Relaxed structures from a DFT study of the reaction GaCl(g) → GaCl* (adsorption of a growth species) on clean Si(001)-2×1

They can include metastable forms and reference structures, such as a clean host or a free molecule. Learned potentials proposed many of the starting structures, and made any amorphous part.

A slab (ClGaH32Si112), relaxed in r2SCAN+rVV10 with the first 64 atoms held:
146
Lattice="15.3748 0 0 0 15.3748 0 0 0 25" pbc="T T F"
H 1.922 0.789 6
H 5.766 0.789 6
H 9.609 0.789 6
H 13.453 0.789 6
H 1.922 3.055 6
H 5.766 3.055 6
H 9.609 3.055 6
H 13.453 3.055 6
H 1.922 4.633 6
H 5.766 4.633 6
H 9.609 4.633 6
H 13.453 4.633 6
H 1.922 6.899 6
H 5.766 6.899 6
H 9.609 6.899 6
H 13.453 6.899 6
H 1.922 8.476 6
H 5.766 8.476 6
H 9.609 8.476 6
H 13.453 8.476 6
H 1.922 10.742 6
H 5.766 10.742 6
H 9.609 10.742 6
H 13.453 10.742 6
H 1.922 12.32 6
H 5.766 12.32 6
H 9.609 12.32 6
H 13.453 12.32 6
H 1.922 14.586 6
H 5.766 14.586 6
H 9.609 14.586 6
H 13.453 14.586 6
Si 1.922 1.922 6.968
Si 5.766 1.922 6.968
Si 9.609 1.922 6.968
Si 13.453 1.922 6.968
Si 1.922 5.766 6.968
Si 5.766 5.766 6.968
Si 9.609 5.766 6.968
Si 13.453 5.766 6.968
Si 1.922 9.609 6.968
Si 5.766 9.609 6.968
Si 9.609 9.609 6.968
Si 13.453 9.609 6.968
Si 1.922 13.453 6.968
Si 5.766 13.453 6.968
Si 9.609 13.453 6.968
Si 13.453 13.453 6.968
Si 0 1.922 8.327
Si 3.844 1.922 8.327
Si 7.687 1.922 8.327
Si 11.531 1.922 8.327
Si 0 5.766 8.327
Si 3.844 5.766 8.327
Si 7.687 5.766 8.327
Si 11.531 5.766 8.327
Si 0 9.609 8.327
Si 3.844 9.609 8.327
Si 7.687 9.609 8.327
Si 11.531 9.609 8.327
Si 0 13.453 8.327
Si 3.844 13.453 8.327
Si 7.687 13.453 8.327
Si 11.531 13.453 8.327
Si 3.903 0 9.682
Si 15.356 0 9.683
Si 3.863 3.846 9.693
Si 7.625 3.847 9.693
Si 11.528 3.847 9.699
Si 15.304 3.843 9.681
Si 3.903 7.681 9.675
Si 7.676 7.688 9.69
Si 11.603 7.681 9.677
Si 15.366 7.684 9.681
Si 3.857 11.535 9.676
Si 7.63 11.531 9.679
Si 11.568 11.54 9.669
Si 15.321 11.533 9.677
Si 7.665 15.369 9.691
Si 11.58 15.368 9.694
Si 1.884 3.841 10.936
Si 1.956 7.681 10.941
Si 9.657 7.659 10.94
Si 1.897 11.526 10.941
Si 9.604 11.539 10.911
Si 1.949 15.372 10.942
Si 9.562 3.867 10.983
Si 9.623 15.362 10.971
Si 5.787 0.01 11.144
Si 13.478 0.006 11.138
Si 13.415 3.846 11.141
Si 5.781 7.669 11.128
Si 13.492 7.677 11.13
Si 5.733 11.537 11.124
Si 13.438 11.535 11.13
Si 5.742 3.86 11.161
Si 9.694 9.618 12.194
Si 1.912 1.921 12.265
Si 9.593 1.918 12.284
Si 1.91 5.758 12.268
Si 9.571 5.786 12.341
Si 1.94 9.603 12.266
Si 1.919 13.448 12.265
Si 9.588 13.413 12.298
Si 5.733 9.604 12.495
Si 13.491 9.608 12.517
Si 5.732 13.454 12.542
Si 13.47 13.457 12.54
Si 5.756 1.93 12.559
Si 13.444 1.924 12.55
Si 5.775 5.781 12.591
Si 13.436 5.765 12.551
Si 7.831 9.61 13.563
Si 3.723 1.821 13.803
Si 11.412 1.839 13.801
Si 0.097 2.026 13.803
Si 7.775 2.058 13.825
Si 0.088 5.649 13.798
Si 3.724 5.872 13.805
Si 11.423 5.903 13.828
Si 3.745 9.495 13.812
Si 11.488 9.453 13.77
Si 0.123 9.715 13.79
Si 0.113 13.339 13.807
Si 7.738 13.395 13.823
Si 3.721 13.56 13.81
Si 11.446 13.567 13.799
Si 7.789 5.77 13.896
Si 0.992 0 14.535
Si 2.832 3.848 14.539
Si 10.544 3.88 14.545
Si 0.98 7.676 14.521
Si 10.702 11.489 14.49
Si 8.664 0.037 14.562
Si 2.863 11.521 14.552
Si 8.516 7.796 14.946
Si 8.401 11.438 14.994
Si 10.891 0.009 15.242
Si 8.328 3.879 15.248
Si 3.213 0.005 15.266
Si 0.607 3.841 15.264
Si 3.193 7.683 15.256
Si 10.933 7.722 15.302
Si 0.63 11.521 15.268
Ga 7.615 9.554 16.391
Cl 5.557 9.889 17.035

A slab (ClGaH32Si112), relaxed in r2SCAN+rVV10 with the first 64 atoms held:
146
Lattice="15.3748 0 0 0 15.3748 0 0 0 25" pbc="T T F"
H 1.922 0.789 6
H 5.766 0.789 6
H 9.609 0.789 6
H 13.453 0.789 6
H 1.922 3.055 6
H 5.766 3.055 6
H 9.609 3.055 6
H 13.453 3.055 6
H 1.922 4.633 6
H 5.766 4.633 6
H 9.609 4.633 6
H 13.453 4.633 6
H 1.922 6.899 6
H 5.766 6.899 6
H 9.609 6.899 6
H 13.453 6.899 6
H 1.922 8.476 6
H 5.766 8.476 6
H 9.609 8.476 6
H 13.453 8.476 6
H 1.922 10.742 6
H 5.766 10.742 6
H 9.609 10.742 6
H 13.453 10.742 6
H 1.922 12.32 6
H 5.766 12.32 6
H 9.609 12.32 6
H 13.453 12.32 6
H 1.922 14.586 6
H 5.766 14.586 6
H 9.609 14.586 6
H 13.453 14.586 6
Si 1.922 1.922 6.968
Si 5.766 1.922 6.968
Si 9.609 1.922 6.968
Si 13.453 1.922 6.968
Si 1.922 5.766 6.968
Si 5.766 5.766 6.968
Si 9.609 5.766 6.968
Si 13.453 5.766 6.968
Si 1.922 9.609 6.968
Si 5.766 9.609 6.968
Si 9.609 9.609 6.968
Si 13.453 9.609 6.968
Si 1.922 13.453 6.968
Si 5.766 13.453 6.968
Si 9.609 13.453 6.968
Si 13.453 13.453 6.968
Si 0 1.922 8.327
Si 3.844 1.922 8.327
Si 7.687 1.922 8.327
Si 11.531 1.922 8.327
Si 0 5.766 8.327
Si 3.844 5.766 8.327
Si 7.687 5.766 8.327
Si 11.531 5.766 8.327
Si 0 9.609 8.327
Si 3.844 9.609 8.327
Si 7.687 9.609 8.327
Si 11.531 9.609 8.327
Si 0 13.453 8.327
Si 3.844 13.453 8.327
Si 7.687 13.453 8.327
Si 11.531 13.453 8.327
Si 3.911 0 9.68
Si 7.678 0 9.679
Si 11.597 0 9.681
Si 15.358 0 9.692
Si 3.854 3.842 9.68
Si 7.651 3.84 9.674
Si 11.548 3.848 9.698
Si 15.296 3.848 9.694
Si 3.907 7.688 9.671
Si 7.686 7.687 9.676
Si 11.589 7.688 9.686
Si 15.331 7.686 9.681
Si 3.853 11.532 9.68
Si 7.652 11.535 9.674
Si 11.551 11.528 9.697
Si 15.299 11.526 9.694
Si 9.643 0.003 10.935
Si 1.881 3.836 10.946
Si 1.934 7.682 10.904
Si 1.882 11.529 10.949
Si 1.96 15.368 10.943
Si 9.589 3.861 10.969
Si 9.642 7.687 10.954
Si 9.591 11.52 10.967
Si 5.751 3.81 11.09
Si 5.8 7.688 11.107
Si 5.75 11.566 11.09
Si 5.8 15.373 11.13
Si 13.48 0.002 11.151
Si 13.418 3.868 11.183
Si 13.467 7.689 11.164
Si 13.42 11.512 11.181
Si 1.908 5.783 12.246
Si 1.906 9.576 12.247
Si 1.925 1.916 12.279
Si 9.613 1.919 12.265
Si 9.599 5.782 12.299
Si 9.61 9.597 12.293
Si 1.933 13.447 12.284
Si 9.619 13.463 12.264
Si 5.783 1.914 12.532
Si 5.815 5.727 12.454
Si 5.814 9.65 12.455
Si 5.785 13.458 12.535
Si 13.434 1.926 12.567
Si 13.408 5.803 12.62
Si 13.415 9.578 12.615
Si 13.444 13.454 12.566
Si 3.802 5.778 13.663
Si 3.796 9.56 13.66
Si 7.787 9.703 13.747
Si 3.766 1.787 13.797
Si 11.404 1.83 13.821
Si 0.101 2.018 13.807
Si 7.796 2.031 13.796
Si 0.126 5.699 13.838
Si 7.776 5.698 13.753
Si 0.125 9.686 13.845
Si 0.109 13.349 13.81
Si 7.802 13.354 13.794
Si 3.768 13.552 13.801
Si 11.415 13.569 13.815
Si 11.355 5.938 13.903
Si 11.365 9.45 13.895
Si 8.675 0.007 14.542
Si 2.879 3.807 14.516
Si 10.504 3.87 14.531
Si 10.523 11.525 14.505
Si 1.005 15.372 14.546
Si 2.902 11.526 14.551
Si 1.038 7.695 14.68
Si 8.122 7.694 14.937
Si 3.498 7.657 15.028
Si 0.663 3.844 15.239
Si 8.272 3.872 15.213
Si 8.31 11.519 15.199
Si 10.895 0.008 15.276
Si 0.669 11.53 15.255
Si 3.234 15.361 15.261
Si 10.678 7.704 15.451
Ga 5.869 8.121 16.033
Cl 5.527 10.061 17.006

A slab (ClGaH32Si112), relaxed in r2SCAN+rVV10 with the first 64 atoms held:
146
Lattice="15.3748 0 0 0 15.3748 0 0 0 25" pbc="T T F"
H 1.922 0.789 6
H 5.766 0.789 6
H 9.609 0.789 6
H 13.453 0.789 6
H 1.922 3.055 6
H 5.766 3.055 6
H 9.609 3.055 6
H 13.453 3.055 6
H 1.922 4.633 6
H 5.766 4.633 6
H 9.609 4.633 6
H 13.453 4.633 6
H 1.922 6.899 6
H 5.766 6.899 6
H 9.609 6.899 6
H 13.453 6.899 6
H 1.922 8.476 6
H 5.766 8.476 6
H 9.609 8.476 6
H 13.453 8.476 6
H 1.922 10.742 6
H 5.766 10.742 6
H 9.609 10.742 6
H 13.453 10.742 6
H 1.922 12.32 6
H 5.766 12.32 6
H 9.609 12.32 6
H 13.453 12.32 6
H 1.922 14.586 6
H 5.766 14.586 6
H 9.609 14.586 6
H 13.453 14.586 6
Si 1.922 1.922 6.968
Si 5.766 1.922 6.968
Si 9.609 1.922 6.968
Si 13.453 1.922 6.968
Si 1.922 5.766 6.968
Si 5.766 5.766 6.968
Si 9.609 5.766 6.968
Si 13.453 5.766 6.968
Si 1.922 9.609 6.968
Si 5.766 9.609 6.968
Si 9.609 9.609 6.968
Si 13.453 9.609 6.968
Si 1.922 13.453 6.968
Si 5.766 13.453 6.968
Si 9.609 13.453 6.968
Si 13.453 13.453 6.968
Si 0 1.922 8.327
Si 3.844 1.922 8.327
Si 7.687 1.922 8.327
Si 11.531 1.922 8.327
Si 0 5.766 8.327
Si 3.844 5.766 8.327
Si 7.687 5.766 8.327
Si 11.531 5.766 8.327
Si 0 9.609 8.327
Si 3.844 9.609 8.327
Si 7.687 9.609 8.327
Si 11.531 9.609 8.327
Si 0 13.453 8.327
Si 3.844 13.453 8.327
Si 7.687 13.453 8.327
Si 11.531 13.453 8.327
Si 3.911 0 9.68
Si 7.677 0 9.679
Si 11.597 -0.001 9.681
Si 15.358 0 9.691
Si 3.853 3.843 9.68
Si 7.651 3.84 9.675
Si 11.55 3.847 9.697
Si 15.299 3.848 9.694
Si 3.907 7.687 9.671
Si 7.685 7.688 9.676
Si 11.589 7.687 9.686
Si 15.331 7.689 9.68
Si 3.854 11.532 9.68
Si 7.651 11.535 9.674
Si 11.55 11.527 9.698
Si 15.298 11.527 9.694
Si 1.96 0.005 10.943
Si 1.882 3.844 10.949
Si 1.934 7.692 10.904
Si 1.882 11.537 10.947
Si 9.642 15.373 10.935
Si 9.591 3.854 10.968
Si 9.641 7.688 10.952
Si 9.59 11.515 10.969
Si 5.8 0.002 11.13
Si 5.75 3.81 11.091
Si 5.799 7.687 11.108
Si 5.751 11.565 11.091
Si 13.42 3.863 11.18
Si 13.467 7.687 11.163
Si 13.419 11.508 11.182
Si 13.48 15.373 11.15
Si 1.906 5.797 12.247
Si 1.907 9.589 12.248
Si 1.932 1.927 12.284
Si 9.62 1.912 12.267
Si 9.61 5.778 12.292
Si 9.597 9.593 12.297
Si 1.926 13.457 12.279
Si 9.614 13.456 12.264
Si 5.784 1.917 12.535
Si 5.813 5.726 12.457
Si 5.813 9.648 12.454
Si 5.782 13.461 12.533
Si 13.443 1.921 12.564
Si 13.416 5.799 12.614
Si 13.408 9.573 12.618
Si 13.435 13.449 12.567
Si 7.787 5.674 13.747
Si 3.795 5.818 13.663
Si 3.8 9.598 13.664
Si 3.766 1.827 13.801
Si 11.417 1.808 13.816
Si 0.108 2.022 13.809
Si 7.801 2.018 13.795
Si 0.126 5.687 13.845
Si 0.125 9.674 13.839
Si 7.775 9.676 13.753
Si 7.797 13.344 13.794
Si 0.102 13.354 13.808
Si 11.404 13.548 13.82
Si 3.765 13.59 13.799
Si 11.366 5.926 13.893
Si 11.355 9.44 13.9
Si 1.005 0 14.547
Si 10.524 3.851 14.505
Si 10.502 11.508 14.529
Si 2.879 11.57 14.518
Si 8.677 15.368 14.543
Si 2.899 3.852 14.552
Si 1.037 7.679 14.681
Si 8.122 7.682 14.938
Si 3.496 7.72 15.032
Si 8.311 3.854 15.196
Si 0.662 11.529 15.241
Si 8.273 11.503 15.211
Si 3.234 0.017 15.261
Si 0.665 3.842 15.253
Si 10.897 15.368 15.278
Si 10.68 7.674 15.445
Ga 5.869 7.256 16.037
Cl 5.537 5.31 17.001

A slab (ClGaH32Si112), relaxed in r2SCAN+rVV10 with the first 64 atoms held:
146
Lattice="15.3748 0 0 0 15.3748 0 0 0 25" pbc="T T F"
H 1.922 0.789 6
H 5.766 0.789 6
H 9.609 0.789 6
H 13.453 0.789 6
H 1.922 3.055 6
H 5.766 3.055 6
H 9.609 3.055 6
H 13.453 3.055 6
H 1.922 4.633 6
H 5.766 4.633 6
H 9.609 4.633 6
H 13.453 4.633 6
H 1.922 6.899 6
H 5.766 6.899 6
H 9.609 6.899 6
H 13.453 6.899 6
H 1.922 8.476 6
H 5.766 8.476 6
H 9.609 8.476 6
H 13.453 8.476 6
H 1.922 10.742 6
H 5.766 10.742 6
H 9.609 10.742 6
H 13.453 10.742 6
H 1.922 12.32 6
H 5.766 12.32 6
H 9.609 12.32 6
H 13.453 12.32 6
H 1.922 14.586 6
H 5.766 14.586 6
H 9.609 14.586 6
H 13.453 14.586 6
Si 1.922 1.922 6.968
Si 5.766 1.922 6.968
Si 9.609 1.922 6.968
Si 13.453 1.922 6.968
Si 1.922 5.766 6.968
Si 5.766 5.766 6.968
Si 9.609 5.766 6.968
Si 13.453 5.766 6.968
Si 1.922 9.609 6.968
Si 5.766 9.609 6.968
Si 9.609 9.609 6.968
Si 13.453 9.609 6.968
Si 1.922 13.453 6.968
Si 5.766 13.453 6.968
Si 9.609 13.453 6.968
Si 13.453 13.453 6.968
Si 0 1.922 8.327
Si 3.844 1.922 8.327
Si 7.687 1.922 8.327
Si 11.531 1.922 8.327
Si 0 5.766 8.327
Si 3.844 5.766 8.327
Si 7.687 5.766 8.327
Si 11.531 5.766 8.327
Si 0 9.609 8.327
Si 3.844 9.609 8.327
Si 7.687 9.609 8.327
Si 11.531 9.609 8.327
Si 0 13.453 8.327
Si 3.844 13.453 8.327
Si 7.687 13.453 8.327
Si 11.531 13.453 8.327
Si 3.902 0 9.681
Si 7.667 0.006 9.69
Si 11.582 0.006 9.694
Si 15.356 -0.001 9.685
Si 3.856 3.839 9.675
Si 7.631 3.844 9.679
Si 11.569 3.834 9.67
Si 15.32 3.842 9.677
Si 3.902 7.693 9.673
Si 7.677 7.686 9.69
Si 11.604 7.693 9.677
Si 15.365 7.691 9.682
Si 3.862 11.528 9.691
Si 7.625 11.528 9.692
Si 11.529 11.527 9.7
Si 15.303 11.532 9.682
Si 1.949 0.002 10.942
Si 1.896 3.849 10.94
Si 9.605 3.836 10.912
Si 1.955 7.695 10.941
Si 9.657 7.715 10.94
Si 1.885 11.534 10.937
Si 9.625 0.013 10.97
Si 9.562 11.507 10.983
Si 5.732 3.837 11.122
Si 13.438 3.84 11.132
Si 5.781 7.704 11.125
Si 13.492 7.699 11.134
Si 13.416 11.528 11.144
Si 5.787 15.367 11.141
Si 13.478 15.367 11.142
Si 5.741 11.514 11.157
Si 9.694 5.756 12.195
Si 1.919 1.927 12.266
Si 9.589 1.961 12.299
Si 1.94 5.772 12.265
Si 1.912 9.617 12.269
Si 9.568 9.589 12.341
Si 1.917 13.454 12.266
Si 9.593 13.456 12.283
Si 5.733 1.922 12.539
Si 13.47 1.918 12.542
Si 5.733 5.771 12.493
Si 13.49 5.768 12.521
Si 5.775 9.593 12.584
Si 13.435 9.612 12.557
Si 5.756 13.446 12.552
Si 13.445 13.449 12.558
Si 7.829 5.763 13.562
Si 3.723 1.818 13.808
Si 11.446 1.808 13.801
Si 0.114 2.034 13.809
Si 7.737 1.979 13.822
Si 0.125 5.66 13.79
Si 3.745 5.88 13.811
Si 11.485 5.924 13.773
Si 3.729 9.502 13.802
Si 11.418 9.477 13.832
Si 0.093 9.726 13.801
Si 0.103 13.347 13.806
Si 7.772 13.317 13.82
Si 11.409 13.534 13.804
Si 3.73 13.557 13.803
Si 7.784 9.603 13.892
Si 0.998 0 14.535
Si 10.7 3.886 14.492
Si 0.986 7.698 14.522
Si 2.849 11.527 14.542
Si 10.522 11.497 14.544
Si 2.864 3.855 14.552
Si 8.659 15.337 14.562
Si 8.508 7.578 14.945
Si 8.399 3.936 14.994
Si 8.306 11.496 15.25
Si 10.886 15.366 15.242
Si 0.631 3.853 15.268
Si 3.199 7.693 15.256
Si 10.922 7.656 15.3
Si 0.623 11.533 15.264
Si 3.22 15.372 15.266
Ga 7.611 5.818 16.391
Cl 5.553 5.486 17.035

A slab (ClGaH32Si112), relaxed in r2SCAN+rVV10 with the first 64 atoms held:
146
Lattice="15.3748 0 0 0 15.3748 0 0 0 25" pbc="T T F"
H 1.922 0.789 6
H 5.766 0.789 6
H 9.609 0.789 6
H 13.453 0.789 6
H 1.922 3.055 6
H 5.766 3.055 6
H 9.609 3.055 6
H 13.453 3.055 6
H 1.922 4.633 6
H 5.766 4.633 6
H 9.609 4.633 6
H 13.453 4.633 6
H 1.922 6.899 6
H 5.766 6.899 6
H 9.609 6.899 6
H 13.453 6.899 6
H 1.922 8.476 6
H 5.766 8.476 6
H 9.609 8.476 6
H 13.453 8.476 6
H 1.922 10.742 6
H 5.766 10.742 6
H 9.609 10.742 6
H 13.453 10.742 6
H 1.922 12.32 6
H 5.766 12.32 6
H 9.609 12.32 6
H 13.453 12.32 6
H 1.922 14.586 6
H 5.766 14.586 6
H 9.609 14.586 6
H 13.453 14.586 6
Si 1.922 1.922 6.968
Si 5.766 1.922 6.968
Si 9.609 1.922 6.968
Si 13.453 1.922 6.968
Si 1.922 5.766 6.968
Si 5.766 5.766 6.968
Si 9.609 5.766 6.968
Si 13.453 5.766 6.968
Si 1.922 9.609 6.968
Si 5.766 9.609 6.968
Si 9.609 9.609 6.968
Si 13.453 9.609 6.968
Si 1.922 13.453 6.968
Si 5.766 13.453 6.968
Si 9.609 13.453 6.968
Si 13.453 13.453 6.968
Si 0 1.922 8.327
Si 3.844 1.922 8.327
Si 7.687 1.922 8.327
Si 11.531 1.922 8.327
Si 0 5.766 8.327
Si 3.844 5.766 8.327
Si 7.687 5.766 8.327
Si 11.531 5.766 8.327
Si 0 9.609 8.327
Si 3.844 9.609 8.327
Si 7.687 9.609 8.327
Si 11.531 9.609 8.327
Si 0 13.453 8.327
Si 3.844 13.453 8.327
Si 7.687 13.453 8.327
Si 11.531 13.453 8.327
Si 3.915 0 9.68
Si 3.862 3.843 9.683
Si 7.638 3.85 9.694
Si 11.553 3.849 9.691
Si 15.316 3.843 9.682
Si 3.897 7.685 9.677
Si 7.65 7.678 9.669
Si 11.589 7.687 9.679
Si 15.362 7.683 9.676
Si 3.852 11.534 9.681
Si 7.615 11.537 9.677
Si 11.543 11.53 9.69
Si 15.316 11.537 9.674
Si 7.69 15.371 9.699
Si 11.594 15.372 9.693
Si 15.356 15.372 9.693
Si 1.96 0.003 10.936
Si 1.895 3.846 10.942
Si 1.947 7.693 10.94
Si 9.615 7.679 10.911
Si 1.888 11.538 10.941
Si 9.562 11.56 10.94
Si 9.594 3.857 10.971
Si 9.657 15.351 10.983
Si 5.74 3.837 11.139
Si 13.432 3.834 11.144
Si 5.78 7.683 11.13
Si 13.486 7.681 11.124
Si 5.726 11.541 11.131
Si 13.438 11.549 11.127
Si 5.803 15.371 11.141
Si 13.477 15.359 11.16
Si 9.525 9.6 12.194
Si 1.931 1.923 12.266
Si 9.625 1.925 12.284
Si 1.926 5.771 12.265
Si 9.63 5.805 12.299
Si 1.904 9.616 12.266
Si 9.649 13.432 12.341
Si 1.935 13.461 12.267
Si 5.747 5.761 12.54
Si 13.487 5.764 12.542
Si 5.727 9.61 12.517
Si 13.487 9.614 12.494
Si 5.773 1.919 12.55
Si 13.464 1.914 12.558
Si 13.445 13.438 12.589
Si 5.782 13.453 12.553
Si 11.389 9.607 13.562
Si 3.746 1.817 13.804
Si 11.444 1.787 13.823
Si 0.12 2.024 13.804
Si 7.806 2.002 13.8
Si 7.771 5.65 13.799
Si 0.124 5.659 13.81
Si 11.481 5.823 13.824
Si 3.73 5.88 13.809
Si 3.721 9.504 13.791
Si 0.1 9.724 13.812
Si 7.732 9.764 13.769
Si 0.121 13.347 13.803
Si 7.797 13.314 13.829
Si 3.755 13.569 13.798
Si 11.432 13.447 13.895
Si 2.854 3.844 14.536
Si 8.515 7.727 14.49
Si 2.863 11.543 14.522
Si 8.678 15.337 14.544
Si 1.012 15.371 14.538
Si 10.553 3.807 14.561
Si 0.982 7.698 14.553
Si 10.708 11.421 14.945
Si 10.816 7.78 14.993
Si 8.326 3.833 15.24
Si 10.894 15.34 15.246
Si 3.236 0.003 15.266
Si 0.632 3.839 15.266
Si 3.215 7.698 15.27
Si 0.65 11.537 15.256
Si 8.292 11.495 15.3
Ga 11.612 9.66 16.388
Cl 13.671 9.311 17.022

A slab (ClGaH32Si112), relaxed in r2SCAN+rVV10 with the first 64 atoms held:
146
Lattice="15.3748 0 0 0 15.3748 0 0 0 25" pbc="T T F"
H 1.922 0.789 6
H 5.766 0.789 6
H 9.609 0.789 6
H 13.453 0.789 6
H 1.922 3.055 6
H 5.766 3.055 6
H 9.609 3.055 6
H 13.453 3.055 6
H 1.922 4.633 6
H 5.766 4.633 6
H 9.609 4.633 6
H 13.453 4.633 6
H 1.922 6.899 6
H 5.766 6.899 6
H 9.609 6.899 6
H 13.453 6.899 6
H 1.922 8.476 6
H 5.766 8.476 6
H 9.609 8.476 6
H 13.453 8.476 6
H 1.922 10.742 6
H 5.766 10.742 6
H 9.609 10.742 6
H 13.453 10.742 6
H 1.922 12.32 6
H 5.766 12.32 6
H 9.609 12.32 6
H 13.453 12.32 6
H 1.922 14.586 6
H 5.766 14.586 6
H 9.609 14.586 6
H 13.453 14.586 6
Si 1.922 1.922 6.968
Si 5.766 1.922 6.968
Si 9.609 1.922 6.968
Si 13.453 1.922 6.968
Si 1.922 5.766 6.968
Si 5.766 5.766 6.968
Si 9.609 5.766 6.968
Si 13.453 5.766 6.968
Si 1.922 9.609 6.968
Si 5.766 9.609 6.968
Si 9.609 9.609 6.968
Si 13.453 9.609 6.968
Si 1.922 13.453 6.968
Si 5.766 13.453 6.968
Si 9.609 13.453 6.968
Si 13.453 13.453 6.968
Si 0 1.922 8.327
Si 3.844 1.922 8.327
Si 7.687 1.922 8.327
Si 11.531 1.922 8.327
Si 0 5.766 8.327
Si 3.844 5.766 8.327
Si 7.687 5.766 8.327
Si 11.531 5.766 8.327
Si 0 9.609 8.327
Si 3.844 9.609 8.327
Si 7.687 9.609 8.327
Si 11.531 9.609 8.327
Si 0 13.453 8.327
Si 3.844 13.453 8.327
Si 7.687 13.453 8.327
Si 11.531 13.453 8.327
Si 11.54 0.001 9.681
Si 15.339 0.003 9.675
Si 3.91 3.844 9.681
Si 7.671 3.844 9.691
Si 11.598 3.843 9.68
Si 15.365 3.844 9.679
Si 3.862 7.692 9.698
Si 7.61 7.692 9.694
Si 11.541 7.686 9.68
Si 15.338 7.684 9.674
Si 3.902 11.532 9.686
Si 7.644 11.53 9.68
Si 11.593 11.532 9.671
Si 15.371 11.531 9.676
Si 3.864 15.371 9.697
Si 7.612 15.37 9.695
Si 1.955 3.847 10.935
Si 9.647 3.837 10.944
Si 9.57 7.679 10.947
Si 9.621 11.525 10.904
Si 1.902 7.703 10.969
Si 1.954 11.531 10.951
Si 1.905 15.366 10.967
Si 9.57 15.373 10.95
Si 13.437 0.035 11.091
Si 13.487 3.842 11.13
Si 13.438 7.654 11.091
Si 13.486 11.532 11.107
Si 5.793 3.846 11.15
Si 5.732 7.711 11.183
Si 5.78 11.532 11.163
Si 5.733 15.356 11.18
Si 9.595 9.627 12.247
Si 9.592 13.42 12.248
Si 1.933 1.933 12.265
Si 9.62 1.916 12.284
Si 1.926 5.762 12.265
Si 9.613 5.759 12.28
Si 1.909 9.626 12.296
Si 1.92 13.441 12.29
Si 13.471 1.927 12.536
Si 13.469 5.758 12.532
Si 13.5 9.571 12.455
Si 13.498 13.493 12.457
Si 5.757 1.924 12.566
Si 5.748 5.77 12.567
Si 5.724 9.647 12.619
Si 5.729 13.421 12.613
Si 11.487 9.622 13.665
Si 11.481 13.402 13.662
Si 0.098 13.546 13.746
Si 0.115 1.826 13.793
Si 7.796 1.82 13.809
Si 3.729 2.039 13.815
Si 11.454 2.02 13.803
Si 11.452 5.63 13.798
Si 3.717 5.671 13.821
Si 0.108 5.874 13.796
Si 7.789 5.863 13.809
Si 0.088 9.543 13.753
Si 7.814 9.543 13.839
Si 7.812 13.53 13.847
Si 3.668 9.779 13.898
Si 3.679 13.296 13.889
Si 8.693 3.841 14.547
Si 0.99 3.851 14.542
Si 2.817 7.712 14.529
Si 10.566 7.65 14.517
Si 2.835 15.37 14.503
Si 10.588 15.369 14.554
Si 8.722 11.539 14.684
Si 0.433 11.538 14.938
Si 11.181 11.501 15.031
Si 0.587 7.716 15.21
Si 8.351 7.687 15.241
Si 0.624 15.364 15.194
Si 8.354 0.001 15.255
Si 10.922 3.829 15.263
Si 3.21 3.851 15.279
Si 2.991 11.548 15.438
Ga 13.555 11.966 16.035
Cl 13.217 13.916 16.993
